Relaxed structures from a DFT study of interstitial H in amorphous In-Zn oxide (In:Zn = 1:1)

They can include metastable forms and reference structures, such as a clean host or a free molecule. Learned potentials proposed many of the starting structures, and made any amorphous part.

A periodic cell (In36O90Zn36), relaxed in r2SCAN:
162
Lattice="12.8171 0 0 0 12.8171 0 0 0 12.8171" pbc="T T T"
O 12.775 1.137 0.092
Zn 6.897 7.355 0.129
In 1.898 2.173 0.227
O 1.254 6.034 0.186
O 11.227 6.135 0.273
O 12.715 8.961 0.4
O 4.567 10.643 0.437
In 7.992 2.258 0.514
O 3.999 2.582 0.587
O 9.79 3.357 0.683
O 7.393 9.166 0.795
Zn 11.345 10.217 0.87
In 6.44 11.579 0.937
In 5.45 4.438 1.047
O 1.055 11.369 0.962
Zn 12.779 7.136 1.111
In 3.111 11.96 1.248
O 6.82 5.94 1.35
Zn 2.481 4.971 1.382
O 2.696 7.918 1.399
Zn 9.559 12.64 1.514
Zn 1.373 9.458 1.634
O 1.146 3.604 1.674
In 9.963 5.113 1.712
In 4.39 8.976 1.73
O 11.281 11.946 1.917
In 0.276 0.211 2.147
O 2.316 0.914 2.13
O 6.388 2.75 2.102
O 8.14 11.421 2.169
O 5.013 12.548 2.317
In 4.434 1.797 2.472
O 10.492 9.429 2.53
O 4.003 4.719 2.607
O 9.246 6.979 2.568
In 8.35 9.208 2.592
O 2.861 10.317 2.718
O 8.824 1.337 2.827
O 0.197 7.826 2.934
O 5.793 9.528 3.126
Zn 7.493 6.103 3.151
O 8.539 4.419 3.345
O 11.407 4.999 3.306
O 12.271 1.637 3.521
In 0.263 3.709 3.525
Zn 7.568 2.74 3.642
In 11.047 7.657 3.612
In 11.286 10.944 3.8
Zn 8.144 12.583 3.801
Zn 5.173 11.309 3.864
Zn 10.388 1.544 4.013
Zn 1.686 7.468 4.062
O 0.398 11.769 4.053
O 4.069 2.117 4.415
O 1.77 5.461 4.529
In 4.037 5.5 4.468
O 6.154 6.453 4.515
Zn 2.065 10.743 4.466
Zn 5.521 8.309 4.621
O 8.271 8.915 4.614
O 10.002 12.39 4.638
O 3.586 7.575 4.755
In 9.879 4.883 4.905
O 6.758 11.979 4.912
Zn 0.165 0.656 5.168
O 3.795 11.472 5.245
Zn 3.479 0.548 5.255
O 11.217 9.486 5.281
O 10.498 6.772 5.39
O 6.996 2.071 5.457
O 10.168 2.864 5.474
O 1.409 9.112 5.46
O 0.303 3.263 5.58
Zn 7.403 10.305 5.667
Zn 5.187 2.713 5.853
O 1.79 0.596 6.063
O 4.849 4.587 6.225
O 5.766 9.397 6.188
O 8.257 4.825 6.331
In 9.492 8.408 6.317
In 1.152 4.924 6.493
Zn 6.938 0.257 6.569
In 6.665 6.072 6.566
In 2.919 8.251 6.707
In 10.21 12.059 6.722
O 11.82 0.569 6.811
In 8.424 2.836 6.838
In 12.607 9.42 6.838
Zn 4.736 11.057 6.934
O 8.877 10.462 6.978
In 11.698 2.713 7.071
O 4.331 1.49 7.205
O 8.776 0.676 7.28
O 7.886 7.599 7.446
O 2.258 6.42 7.488
O 5.052 6.853 7.702
In 2.254 1.591 7.76
O 12.299 4.818 7.812
O 11.084 8.214 7.766
O 3.735 9.676 7.934
O 6.262 11.797 7.871
O 2.267 3.739 7.995
Zn 5.703 8.749 7.977
In 3.921 5.067 8.139
O 11.624 10.982 8.094
O 10.043 3.036 8.318
O 1.151 8.821 8.304
O 0.285 2.009 8.618
O 7.197 2.488 8.617
Zn 7.86 10.945 8.654
Zn 5.31 1.922 8.773
In 11.742 6.614 8.899
O 2.007 12.645 8.992
In 12.618 12.714 9.008
In 9.105 1.393 9.327
Zn 10.771 9.592 9.281
Zn 1.843 7.175 9.428
In 2.204 10.307 9.399
In 8.223 7.388 9.513
O 4.839 3.748 9.593
In 0.694 3.807 9.616
O 6.894 5.796 9.748
O 8.849 9.509 9.661
O 9.957 6.049 9.838
O 6.132 8.57 9.834
Zn 5.282 6.818 9.95
Zn 10.122 4.15 9.964
O 8.408 12.37 9.997
O 0.493 5.899 10.121
O 3.49 6.175 10.113
O 11.033 0.663 10.248
In 6.993 3.84 10.264
O 5.13 0.924 10.428
O 3.84 10.989 10.389
Zn 3.385 0.023 10.471
O 11.527 8.241 10.507
O 0.415 11.067 10.55
O 8.883 2.895 10.842
Zn 6.698 12.668 10.841
O 2.085 8.543 10.907
O 11.799 3.744 11.03
Zn 3.599 4.274 11.05
O 1.96 3.282 11.212
Zn 0.219 9.157 11.322
In 5.071 9.724 11.317
Zn 9.962 12.228 11.29
Zn 10.377 7.069 11.638
O 8.463 7.53 11.678
O 6.776 10.907 11.667
In 8.439 9.64 11.775
Zn 12.696 5.195 11.993
Zn 0.788 12.23 12.037
Zn 5.193 1.813 12.15
O 2.599 0.284 12.204
In 11.037 2.145 12.168
O 6.473 3.408 12.229
In 2.976 7.118 12.241
O 10.169 10.622 12.229
O 5 7.967 12.474
O 9.522 0.775 12.69
O 3.882 5.243 12.701
O 6.684 0.632 12.762

A periodic cell (HIn36O90Zn36, charge +1), relaxed in r2SCAN:
163
Lattice="12.8171 0 0 0 12.8171 0 0 0 12.8171" pbc="T T T"
O 6.647 0.533 0.053
O 0.011 1.154 0.113
In 1.932 2.199 0.134
O 1.283 5.964 0.19
O 11.227 6.138 0.245
Zn 6.898 7.322 0.184
O 12.72 8.955 0.349
In 8.003 2.173 0.545
O 4.011 2.516 0.622
O 4.517 10.394 0.566
O 9.788 3.314 0.652
O 7.362 9.124 0.858
Zn 11.377 10.203 0.883
In 5.49 4.418 0.958
Zn 0.006 7.125 1.021
O 1.063 11.374 0.999
In 6.419 11.371 1.019
O 7.008 5.783 1.252
O 2.731 7.905 1.333
In 3.131 11.873 1.301
Zn 2.53 4.93 1.356
Zn 9.569 12.553 1.466
In 9.872 5.096 1.605
Zn 1.331 9.429 1.622
O 1.258 3.508 1.691
O 11.319 11.93 1.929
O 6.49 2.796 2.091
In 0.304 0.243 2.173
In 4.225 8.916 2.179
O 8.193 11.345 2.191
O 5.039 12.446 2.324
In 4.677 1.711 2.414
O 2.403 0.687 2.498
O 4.1 4.911 2.476
O 9.195 7.01 2.459
In 8.442 9.177 2.608
O 10.58 9.365 2.622
O 8.804 1.298 2.768
O 2.725 10.261 2.811
O 0.265 7.834 2.865
O 11.438 5.15 3.108
Zn 7.543 5.997 3.109
O 5.79 9.648 3.214
O 8.679 4.412 3.406
In 11.106 7.4 3.369
O 12.272 1.694 3.519
In 0.273 3.76 3.475
Zn 7.661 2.75 3.67
In 11.306 10.952 3.809
Zn 8.151 12.547 3.786
Zn 10.373 1.499 3.962
Zn 1.689 7.36 4
Zn 5.112 11.394 4.016
O 0.401 11.796 4.129
O 4.12 2.225 4.263
In 4.06 5.445 4.403
O 6.218 6.407 4.449
Zn 2.911 0.731 4.523
O 1.817 5.35 4.493
O 3.598 7.558 4.456
Zn 6.062 8.322 4.625
Zn 2.008 10.693 4.559
O 9.99 12.394 4.626
O 8.141 8.931 4.664
In 10.143 4.805 4.93
O 6.75 12.027 4.926
Zn 0.065 0.586 5.202
O 3.597 11.747 5.228
O 10.542 6.839 5.267
O 10.074 2.749 5.448
O 6.99 2.104 5.46
O 12.434 3.926 5.466
O 1.429 9.05 5.526
O 11.179 9.924 5.588
O 1.633 1.49 5.72
Zn 5.099 2.556 5.841
Zn 7.297 10.407 5.841
O 4.868 4.523 6.174
In 9.617 8.517 6.2
O 5.638 9.409 6.159
O 8.38 4.873 6.391
In 1.088 5.006 6.495
In 6.587 5.888 6.473
In 3.189 8.194 6.462
Zn 6.952 0.296 6.589
In 10.238 11.935 6.707
O 11.828 0.522 6.83
In 8.432 2.823 6.831
In 12.682 9.416 6.943
Zn 4.562 11.265 6.904
In 11.7 2.675 7.044
O 8.81 10.385 7.051
O 8.805 0.596 7.296
O 4.36 1.431 7.262
H 8.719 6.387 7.265
O 2.256 6.527 7.379
O 5.02 6.938 7.407
O 8.245 7.251 7.388
In 2.304 1.611 7.646
O 11.1 8.197 7.743
O 3.607 9.743 7.806
O 6.238 11.733 7.778
O 2.266 3.805 7.891
O 12.327 4.829 7.962
Zn 5.487 8.86 8.002
In 3.93 5.146 8.085
O 11.607 11.009 8.209
O 10.065 3.005 8.287
O 0.331 2.012 8.553
O 7.221 2.461 8.603
O 0.993 8.841 8.559
Zn 7.809 10.947 8.713
Zn 5.322 1.927 8.805
O 2.042 12.644 8.883
In 11.788 6.669 8.972
In 12.637 12.731 9.037
In 9.107 1.362 9.312
Zn 10.754 9.586 9.281
Zn 1.903 7.222 9.382
In 2.221 10.319 9.394
O 4.88 3.769 9.508
In 0.716 3.835 9.566
O 6.864 5.798 9.644
In 8.183 7.414 9.568
O 6.16 8.595 9.72
O 8.837 9.489 9.697
O 9.953 6.063 9.832
Zn 10.171 4.153 9.904
O 3.525 6.17 9.986
O 8.375 12.353 10.042
In 7.032 3.842 10.234
O 0.565 5.95 10.17
Zn 5.338 6.832 10.246
O 11.041 0.664 10.274
O 5.135 0.888 10.44
O 3.882 10.979 10.37
Zn 3.376 0.011 10.467
O 11.51 8.272 10.539
O 0.478 11.116 10.58
O 8.925 2.904 10.794
Zn 3.629 4.256 10.93
O 11.837 3.731 11.008
O 2.182 8.552 10.954
Zn 6.692 12.63 10.953
O 2.025 3.205 11.098
Zn 0.278 9.151 11.26
Zn 9.969 12.201 11.284
In 5.004 9.659 11.375
Zn 10.365 7.075 11.631
O 8.452 7.522 11.709
O 6.716 10.835 11.714
In 8.416 9.624 11.814
Zn 12.693 5.204 11.957
In 11.039 2.134 12.13
O 5.12 7.692 12.092
Zn 0.81 12.231 12.085
Zn 5.2 1.759 12.154
O 6.49 3.32 12.18
In 2.998 7.069 12.227
O 2.656 0.263 12.278
O 10.092 10.655 12.348
O 3.895 5.166 12.602
O 9.538 0.751 12.68

A periodic cell (HIn36O90Zn36, charge +1), relaxed in HSE06:
163
Lattice="12.8171 0 0 0 12.8171 0 0 0 12.8171" pbc="T T T"
O 6.688 0.584 0.008
O 0.003 1.16 0.118
In 1.901 2.212 0.141
Zn 6.921 7.348 0.122
O 1.296 5.984 0.153
O 11.246 6.113 0.248
O 12.706 8.956 0.365
In 8.004 2.216 0.538
O 4.574 10.52 0.476
O 3.975 2.521 0.624
O 9.788 3.334 0.656
O 7.377 9.157 0.833
Zn 11.342 10.2 0.878
In 5.463 4.439 1.003
Zn 0.018 7.118 1.016
O 1.08 11.379 0.967
In 6.458 11.486 0.952
O 6.89 5.875 1.268
O 2.764 7.94 1.274
In 3.134 11.915 1.272
Zn 2.514 4.946 1.364
Zn 9.581 12.628 1.502
In 9.909 5.088 1.633
Zn 1.358 9.439 1.577
O 1.23 3.526 1.702
In 4.308 9.007 1.921
O 11.306 11.925 1.907
O 6.435 2.787 2.081
In 0.306 0.199 2.166
O 8.178 11.386 2.164
O 5.057 12.483 2.285
In 4.606 1.738 2.424
O 9.224 6.969 2.448
O 2.401 0.67 2.505
O 4.056 4.881 2.541
In 8.397 9.203 2.599
O 10.549 9.376 2.604
O 2.78 10.257 2.727
O 8.799 1.342 2.783
O 0.233 7.784 2.864
Zn 7.473 6.079 3.085
O 11.396 5.057 3.221
O 5.768 9.548 3.197
O 8.562 4.446 3.365
In 11.079 7.44 3.378
O 12.251 1.637 3.488
In 0.224 3.685 3.479
Zn 7.59 2.757 3.656
In 11.268 10.964 3.788
Zn 8.155 12.57 3.78
Zn 5.177 11.36 3.929
Zn 10.362 1.549 3.992
Zn 1.636 7.432 4.094
O 0.372 11.76 4.061
O 4.105 2.14 4.301
In 3.984 5.491 4.443
O 1.781 5.462 4.537
O 6.145 6.453 4.45
Zn 2.022 10.707 4.472
Zn 3.005 0.591 4.561
O 8.293 8.96 4.619
O 9.991 12.432 4.611
Zn 5.504 8.298 4.674
O 3.56 7.589 4.756
In 9.92 4.905 4.887
O 6.775 11.999 4.917
Zn 0.052 0.584 5.184
O 3.696 11.579 5.171
O 10.523 6.854 5.262
O 10.15 2.895 5.443
O 1.303 9.093 5.449
O 7.002 2.126 5.466
O 0.164 3.415 5.524
O 11.137 9.978 5.581
Zn 7.365 10.315 5.701
Zn 5.098 2.583 5.845
O 1.74 0.861 5.901
O 4.817 4.545 6.159
In 9.618 8.534 6.214
O 5.758 9.387 6.217
O 8.32 4.876 6.385
In 6.556 5.903 6.423
In 1.169 4.924 6.499
Zn 6.959 0.269 6.583
In 2.821 8.285 6.674
In 10.217 11.959 6.687
O 11.779 0.54 6.82
In 8.449 2.826 6.827
In 12.617 9.512 6.928
Zn 4.674 11.153 6.853
In 11.712 2.69 7.039
O 8.811 10.418 7.034
O 8.81 0.646 7.268
O 4.37 1.516 7.3
H 8.707 6.384 7.29
O 8.271 7.254 7.419
O 2.285 6.443 7.464
In 2.323 1.568 7.677
O 5.177 6.788 7.651
O 11.132 8.209 7.719
O 12.317 4.829 7.82
O 6.227 11.795 7.83
O 3.678 9.726 7.855
O 2.299 3.759 7.957
Zn 5.474 8.741 7.994
In 3.959 5.101 8.136
O 11.612 11.02 8.209
O 10.073 3.021 8.278
O 1.178 8.852 8.306
O 0.333 2.005 8.545
O 7.249 2.511 8.619
Zn 7.805 10.956 8.679
Zn 5.355 1.952 8.83
In 11.749 6.618 8.888
O 2.02 12.65 8.961
In 12.63 12.746 9.014
In 9.128 1.386 9.297
Zn 10.747 9.576 9.284
Zn 1.865 7.156 9.416
In 2.217 10.318 9.413
In 0.713 3.798 9.554
O 4.908 3.789 9.575
In 8.189 7.425 9.591
O 6.185 8.601 9.737
O 8.837 9.492 9.682
O 9.962 6.054 9.813
Zn 10.167 4.144 9.925
O 6.936 5.825 9.926
O 8.4 12.387 10.005
O 0.501 5.888 10.095
O 3.516 6.164 10.057
Zn 5.337 6.835 10.241
O 11.057 0.68 10.264
In 7.045 3.843 10.28
O 3.842 10.964 10.421
Zn 3.391 0.01 10.485
O 5.133 0.91 10.461
O 11.553 8.234 10.476
O 0.475 11.084 10.568
O 8.93 2.893 10.805
O 2.101 8.516 10.887
Zn 6.718 12.676 10.901
O 11.838 3.71 11.002
Zn 3.618 4.266 10.979
O 1.987 3.255 11.139
Zn 0.242 9.164 11.287
In 5.094 9.701 11.308
Zn 9.958 12.238 11.281
Zn 10.41 7.064 11.611
O 8.52 7.569 11.722
O 6.777 10.882 11.683
In 8.451 9.65 11.804
Zn 12.71 5.19 11.939
In 11.044 2.135 12.134
O 5.093 7.78 12.114
Zn 0.817 12.237 12.059
Zn 5.21 1.79 12.175
O 6.495 3.349 12.223
In 3.006 7.079 12.19
O 2.639 0.293 12.28
O 10.157 10.638 12.252
O 3.9 5.191 12.647
O 9.544 0.777 12.689

A periodic cell (HIn36O90Zn36, charge +1), relaxed in r2SCAN:
163
Lattice="12.8171 0 0 0 12.8171 0 0 0 12.8171" pbc="T T T"
O 6.62 0.515 0.048
O 12.755 1.146 0.06
O 1.271 5.991 0.089
Zn 6.856 7.304 0.12
In 1.913 2.128 0.206
O 11.222 6.101 0.316
O 12.676 8.918 0.36
O 4.475 10.383 0.503
O 4.005 2.551 0.559
In 7.96 2.123 0.676
O 9.745 3.322 0.743
O 7.341 9.091 0.834
Zn 11.363 10.178 0.871
O 1.003 11.344 0.937
In 5.44 4.359 0.989
Zn 0.038 7.095 1.049
In 6.336 11.385 0.997
In 3.069 11.869 1.197
Zn 2.506 4.952 1.33
O 6.869 5.815 1.25
O 2.702 7.902 1.31
Zn 9.525 12.338 1.26
Zn 1.29 9.428 1.628
O 1.162 3.601 1.651
In 9.947 5.04 1.772
O 11.275 11.912 1.905
In 0.249 0.224 2.104
O 2.301 0.871 2.079
O 6.342 2.708 2.102
In 4.184 8.947 2.146
O 8.119 11.352 2.163
O 4.917 12.449 2.288
In 4.41 1.706 2.417
O 4.029 4.779 2.546
O 9.182 6.934 2.466
In 8.372 9.196 2.596
O 10.508 9.381 2.61
O 8.742 1.371 2.774
O 2.689 10.294 2.776
O 0.238 7.83 2.871
Zn 7.447 6.088 3.044
O 5.768 9.682 3.165
O 11.412 5.121 3.364
In 11.062 7.446 3.363
O 12.278 1.663 3.504
In 0.283 3.711 3.485
O 8.383 4.364 3.491
Zn 7.432 2.605 3.685
Zn 8.18 12.563 3.734
In 11.274 10.979 3.796
Zn 10.351 1.587 3.907
Zn 5.103 11.428 3.974
O 0.42 11.757 4.032
Zn 1.641 7.448 4.114
O 4.206 2.071 4.361
H 8.528 4.573 4.447
In 4.088 5.558 4.407
O 3.647 7.669 4.44
O 1.846 5.476 4.547
O 6.213 6.456 4.472
Zn 5.96 8.367 4.601
O 8.062 8.97 4.636
Zn 2.014 10.663 4.563
O 9.989 12.468 4.591
O 6.738 12.101 4.876
Zn 0.211 0.538 5.113
Zn 3.369 0.634 5.244
O 10.557 7.066 5.286
O 3.667 11.575 5.306
O 10.201 2.883 5.419
O 7.005 2.121 5.535
O 12.735 3.695 5.539
O 1.397 9.003 5.523
In 10.72 5.025 5.575
O 11.105 10.012 5.602
O 1.725 1.354 5.833
Zn 7.253 10.469 5.753
Zn 5.161 2.709 5.877
O 4.924 4.602 6.181
O 8.5 4.908 6.17
O 5.59 9.448 6.182
In 9.44 8.549 6.272
In 1.129 5.096 6.523
In 6.754 5.984 6.501
In 3.293 8.229 6.498
Zn 7.009 0.323 6.579
In 10.254 11.92 6.666
O 11.942 0.397 6.766
In 8.518 2.894 6.779
In 12.598 9.375 6.91
In 11.725 2.459 6.951
O 8.723 10.493 7.013
Zn 4.61 11.115 7.082
O 8.894 0.675 7.243
O 4.305 1.518 7.231
O 12 5.41 7.334
O 2.354 6.548 7.406
O 5.038 6.946 7.385
O 7.847 7.615 7.403
In 2.261 1.698 7.768
O 10.897 8.344 7.791
Zn 6.025 8.624 7.848
O 3.338 9.839 7.754
O 6.237 11.843 7.805
O 2.204 3.874 7.992
In 3.989 5.156 8.099
O 10.168 3.063 8.224
O 11.585 11.022 8.224
O 0.242 2.078 8.57
O 7.268 2.522 8.563
O 0.779 8.681 8.581
Zn 7.792 10.984 8.712
Zn 5.376 1.907 8.768
In 11.756 6.826 8.905
O 1.981 12.744 8.934
In 12.628 12.701 9.034
In 9.14 1.409 9.265
Zn 1.886 7.133 9.347
Zn 10.724 9.66 9.332
In 2.112 10.201 9.405
O 4.891 3.743 9.514
In 8.251 7.393 9.497
O 6.881 5.789 9.611
In 0.758 3.743 9.705
O 6.16 8.613 9.716
O 8.813 9.546 9.718
O 9.984 6.078 9.83
Zn 10.21 4.187 9.854
O 0.467 5.824 9.984
O 3.537 6.143 10.012
O 8.369 12.414 10
O 11.033 0.659 10.243
Zn 5.359 6.854 10.207
In 7.056 3.845 10.256
O 3.792 10.935 10.321
O 5.144 0.88 10.406
Zn 3.382 12.802 10.412
O 11.429 8.28 10.593
O 0.432 11.056 10.556
O 8.996 2.938 10.753
O 2.095 8.482 10.901
O 11.827 3.727 11.026
Zn 3.668 4.24 10.968
Zn 6.711 12.651 10.95
O 2.08 3.157 11.164
Zn 9.933 12.217 11.233
Zn 0.226 9.102 11.28
In 5.013 9.679 11.285
Zn 10.33 7.017 11.68
O 8.429 7.502 11.669
O 6.706 10.85 11.7
In 8.384 9.604 11.806
Zn 12.642 5.224 11.943
O 5.097 7.719 12.044
Zn 0.776 12.236 12.023
Zn 5.207 1.754 12.133
In 10.965 2.16 12.141
O 2.615 0.223 12.177
O 6.528 3.302 12.199
In 3.017 7.085 12.199
O 9.973 10.755 12.452
O 3.889 5.189 12.634
O 9.476 0.775 12.657

A periodic cell (HIn36O90Zn36, charge +1), relaxed in HSE06:
163
Lattice="12.8171 0 0 0 12.8171 0 0 0 12.8171" pbc="T T T"
O 12.784 1.137 0.097
O 1.27 6.012 0.106
Zn 6.872 7.336 0.122
In 1.92 2.132 0.243
O 11.234 6.095 0.298
In 7.954 2.248 0.442
O 12.656 8.962 0.393
O 4.54 10.492 0.459
O 4.008 2.565 0.571
O 9.758 3.34 0.709
O 7.378 9.131 0.819
Zn 11.28 10.206 0.876
In 6.395 11.516 0.926
In 5.426 4.394 1.002
Zn 0.02 7.126 1.042
O 1.049 11.364 0.952
In 3.1 11.915 1.199
Zn 2.495 4.948 1.338
O 6.781 5.888 1.291
O 2.732 7.961 1.289
Zn 9.554 12.665 1.513
Zn 1.318 9.455 1.605
O 1.162 3.594 1.682
In 10.017 5.017 1.785
O 11.276 11.929 1.922
O 6.408 2.713 2.014
In 4.253 9.032 1.985
In 0.28 0.198 2.133
O 2.32 0.88 2.089
O 8.116 11.432 2.144
O 4.969 12.483 2.262
In 4.462 1.73 2.402
O 9.233 6.875 2.426
O 4.018 4.755 2.57
In 8.315 9.3 2.609
O 10.464 9.407 2.619
O 2.757 10.315 2.746
O 8.838 1.332 2.816
O 0.205 7.798 2.891
Zn 7.484 6.105 3.049
O 5.773 9.629 3.162
O 11.426 5.053 3.397
In 11.023 7.482 3.362
O 12.303 1.633 3.519
In 0.292 3.675 3.515
O 8.393 4.366 3.508
Zn 7.486 2.6 3.609
In 11.286 10.964 3.805
Zn 8.186 12.56 3.805
Zn 5.129 11.415 3.935
Zn 10.399 1.571 4.003
O 0.429 11.729 4.033
Zn 1.619 7.433 4.141
O 4.26 2.047 4.338
In 4.07 5.529 4.426
H 8.494 4.557 4.469
O 6.206 6.449 4.465
Zn 2.054 10.649 4.539
O 1.835 5.463 4.575
O 3.641 7.621 4.562
Zn 5.713 8.317 4.604
O 8.127 8.962 4.613
O 10.013 12.436 4.622
O 6.743 12.059 4.899
Zn 0.215 0.508 5.14
Zn 3.422 0.63 5.259
O 10.524 7.049 5.264
O 3.704 11.56 5.281
O 7.047 2.098 5.487
O 10.212 2.896 5.464
In 10.694 5.019 5.549
O 1.396 9.007 5.528
O 12.785 3.611 5.566
O 11.129 10.001 5.607
Zn 7.274 10.389 5.708
O 1.754 1.276 5.838
Zn 5.208 2.702 5.851
O 4.912 4.588 6.179
O 8.47 4.889 6.173
O 5.621 9.437 6.184
In 9.444 8.537 6.273
In 1.114 5.051 6.533
In 6.743 5.995 6.471
Zn 7.033 0.287 6.59
In 3.2 8.196 6.573
In 10.267 11.906 6.687
O 11.926 0.41 6.782
In 8.502 2.885 6.778
In 12.595 9.374 6.917
In 11.703 2.468 6.994
O 8.737 10.487 6.994
Zn 4.64 11.078 7.047
O 4.29 1.536 7.2
O 8.907 0.67 7.253
O 11.971 5.383 7.286
O 2.317 6.498 7.436
O 5.024 6.91 7.394
O 7.849 7.593 7.4
In 2.244 1.695 7.748
O 10.918 8.315 7.774
Zn 5.999 8.585 7.844
O 3.39 9.803 7.794
O 6.233 11.843 7.839
O 2.19 3.85 8.011
In 3.973 5.143 8.097
O 11.582 11.018 8.24
O 10.136 3.055 8.26
O 7.24 2.52 8.532
O 0.833 8.697 8.531
O 0.226 2.078 8.58
Zn 5.343 1.906 8.743
Zn 7.813 10.978 8.692
In 11.691 6.755 8.88
O 1.958 12.787 8.946
In 12.62 12.691 9.054
In 9.133 1.41 9.271
Zn 10.721 9.621 9.336
Zn 1.829 7.094 9.374
In 2.121 10.149 9.426
O 4.857 3.746 9.504
In 8.223 7.386 9.496
O 6.849 5.812 9.643
In 0.749 3.703 9.729
O 6.139 8.619 9.715
O 8.8 9.511 9.688
O 9.941 6.045 9.827
Zn 10.167 4.148 9.927
O 0.413 5.774 9.956
O 3.519 6.141 10.017
O 8.382 12.423 9.989
In 6.997 3.861 10.19
Zn 5.325 6.877 10.223
O 11.038 0.679 10.268
O 5.105 0.89 10.382
O 3.751 10.918 10.368
Zn 3.353 12.791 10.405
O 11.452 8.216 10.556
O 0.46 11.057 10.558
O 8.881 2.919 10.769
O 2.041 8.446 10.905
Zn 6.685 12.666 10.86
Zn 3.641 4.27 10.978
O 11.812 3.703 11.051
O 2.048 3.196 11.219
Zn 0.183 9.113 11.305
In 5.056 9.713 11.263
Zn 9.91 12.244 11.28
Zn 10.315 7.01 11.671
O 8.422 7.517 11.658
O 6.74 10.882 11.67
In 8.402 9.614 11.782
Zn 12.65 5.23 11.943
Zn 0.815 12.224 12.035
Zn 5.173 1.787 12.097
O 6.456 3.383 12.143
O 5.074 7.778 12.066
O 2.634 0.252 12.189
In 11.039 2.12 12.172
In 3.005 7.098 12.207
O 10.085 10.648 12.262
O 3.88 5.216 12.65
O 9.503 0.8 12.683
O 6.647 0.593 12.763

A periodic cell (HIn36O90Zn36, charge +1), relaxed in r2SCAN:
163
Lattice="12.8171 0 0 0 12.8171 0 0 0 12.8171" pbc="T T T"
O 6.611 0.532 0.05
O 12.753 1.145 0.085
In 1.901 2.145 0.192
O 1.305 5.971 0.216
Zn 6.914 7.301 0.151
O 11.245 6.138 0.35
O 12.627 8.883 0.343
In 7.955 2.152 0.615
O 3.997 2.563 0.584
O 4.48 10.4 0.551
O 9.747 3.311 0.688
O 7.396 9.083 0.819
Zn 11.362 10.218 0.892
O 0.986 11.336 0.947
In 5.48 4.387 0.995
In 6.348 11.408 1.024
Zn 0.085 7.094 1.137
O 7 5.774 1.239
In 3.069 11.884 1.214
O 2.683 7.961 1.332
Zn 2.542 4.912 1.393
Zn 9.537 12.562 1.474
Zn 1.278 9.448 1.609
O 1.177 3.576 1.685
In 9.84 5.082 1.657
O 11.275 11.927 1.938
In 0.264 0.224 2.143
O 2.303 0.867 2.087
O 6.389 2.737 2.12
In 4.164 8.968 2.218
O 8.137 11.365 2.172
O 4.933 12.467 2.317
In 4.45 1.724 2.434
O 9.184 7.006 2.472
O 4.095 4.833 2.558
In 8.405 9.204 2.601
O 10.542 9.382 2.623
O 8.779 1.321 2.775
O 2.673 10.333 2.801
O 0.241 7.871 2.93
Zn 7.493 6.044 3.092
O 11.377 5.128 3.209
O 5.797 9.692 3.17
O 8.575 4.424 3.431
In 11.072 7.444 3.412
O 12.25 1.649 3.524
In 0.187 3.699 3.457
Zn 7.569 2.743 3.667
In 11.291 10.954 3.827
Zn 8.13 12.562 3.779
Zn 10.351 1.514 3.981
Zn 5.101 11.421 3.993
Zn 1.67 7.484 4.14
O 0.403 11.787 4.097
O 4.162 2.114 4.364
In 4.118 5.592 4.43
O 3.697 7.726 4.435
O 6.25 6.457 4.497
O 1.925 5.553 4.595
Zn 6 8.378 4.614
O 8.097 8.971 4.648
Zn 2.012 10.706 4.588
O 9.967 12.413 4.617
O 6.721 12.075 4.923
In 9.991 4.885 4.952
Zn 0.152 0.579 5.19
Zn 3.362 0.654 5.245
O 10.469 6.886 5.295
O 3.672 11.591 5.327
O 10.139 2.831 5.436
O 7.017 2.134 5.489
O 12.741 3.755 5.495
O 1.432 9.033 5.554
O 11.129 9.904 5.588
Zn 7.294 10.448 5.788
O 1.717 1.308 5.885
Zn 5.175 2.718 5.858
O 4.939 4.612 6.202
O 5.61 9.456 6.194
In 9.475 8.496 6.28
O 8.467 4.901 6.539
In 1.176 5.045 6.517
In 6.724 5.992 6.543
In 3.292 8.224 6.517
Zn 6.942 0.321 6.598
In 10.245 11.954 6.693
O 11.848 0.531 6.812
In 8.478 2.821 6.839
In 12.64 9.399 6.932
In 11.75 2.685 7.009
O 8.776 10.466 7.033
Zn 4.609 11.114 7.084
O 4.328 1.501 7.218
O 8.812 0.623 7.288
O 2.315 6.567 7.446
O 5.015 6.962 7.409
O 7.827 7.649 7.41
In 2.277 1.686 7.804
O 10.999 8.242 7.767
O 3.387 9.81 7.806
O 6.229 11.823 7.842
O 12.367 4.917 7.926
Zn 5.972 8.656 7.886
O 2.298 3.848 7.979
In 3.992 5.167 8.126
O 11.6 11.023 8.2
O 10.12 2.976 8.269
H 9.534 5.635 8.25
O 0.284 2.078 8.605
O 7.233 2.477 8.611
O 0.798 8.726 8.636
Zn 7.81 11.004 8.704
Zn 5.338 1.916 8.784
In 11.882 6.768 8.927
O 1.98 12.69 8.939
In 12.605 12.761 9.013
O 9.812 5.91 9.154
In 9.109 1.367 9.316
Zn 10.734 9.625 9.29
Zn 1.94 7.199 9.399
In 2.124 10.269 9.419
In 8.175 7.468 9.515
O 4.884 3.754 9.55
In 0.709 3.893 9.603
O 6.881 5.816 9.696
O 8.825 9.546 9.7
O 6.157 8.608 9.758
Zn 10.244 4.095 9.88
O 3.544 6.156 10.041
O 8.369 12.376 10.06
O 0.536 5.974 10.216
O 11.024 0.665 10.281
In 7.031 3.846 10.257
Zn 5.347 6.846 10.285
O 5.123 0.89 10.425
O 3.818 10.951 10.353
Zn 3.373 12.807 10.434
O 11.418 8.201 10.543
O 0.408 11.053 10.571
O 8.956 2.938 10.78
O 11.8 3.786 11.042
Zn 3.615 4.245 10.984
O 2.145 8.53 10.963
Zn 6.678 12.64 10.952
O 1.977 3.247 11.166
Zn 0.235 9.105 11.269
In 4.981 9.67 11.349
Zn 9.96 12.2 11.3
O 8.554 7.494 11.651
O 6.683 10.852 11.728
In 8.374 9.641 11.792
Zn 12.701 5.218 12.014
Zn 10.456 7.354 11.965
Zn 0.749 12.238 12.033
Zn 5.186 1.767 12.146
In 10.989 2.151 12.143
O 5.123 7.713 12.114
O 2.59 0.235 12.184
O 6.507 3.311 12.203
In 3.009 7.081 12.255
O 10.104 10.611 12.305
O 9.493 0.751 12.685
O 3.907 5.19 12.652
